Relaxed surfaces of CaGaC3 (P6/mmm)

Miller indices refer to the conventional cell with roughly a = 4.3 Å, c = 8.4 Å. A slab's termination, or an adsorbate's site, needn't be the most stable one. Unless it was free, the lattice is the bulk crystal's, which may come from another functional.

A (0001) slab (12 C, 4 Ca and 4 Ga atoms), relaxed in r2SCAN with the first 9 atoms held:
20
Lattice="4.3126 0 0 -2.1563 3.7348 0 0 0 29.9661" pbc="T T F"
C 1.437 0 13.825
C 2.876 0 13.825
C -0.718 1.244 13.825
C 0.718 1.244 13.825
C -1.438 2.491 13.825
C 1.438 2.491 13.825
Ca 0 0 16.141
Ga 2.156 1.245 18.14
Ga 0 2.49 18.14
Ca 0 0 7.528
Ga 2.156 1.245 9.474
Ga 0 2.49 9.474
Ca 0 0 11.521
Ca 0 0 20.125
C 1.436 0 22.492
C 2.876 0 22.492
C -0.718 1.244 22.492
C 0.718 1.244 22.492
C -1.438 2.491 22.492
C 1.438 2.491 22.492
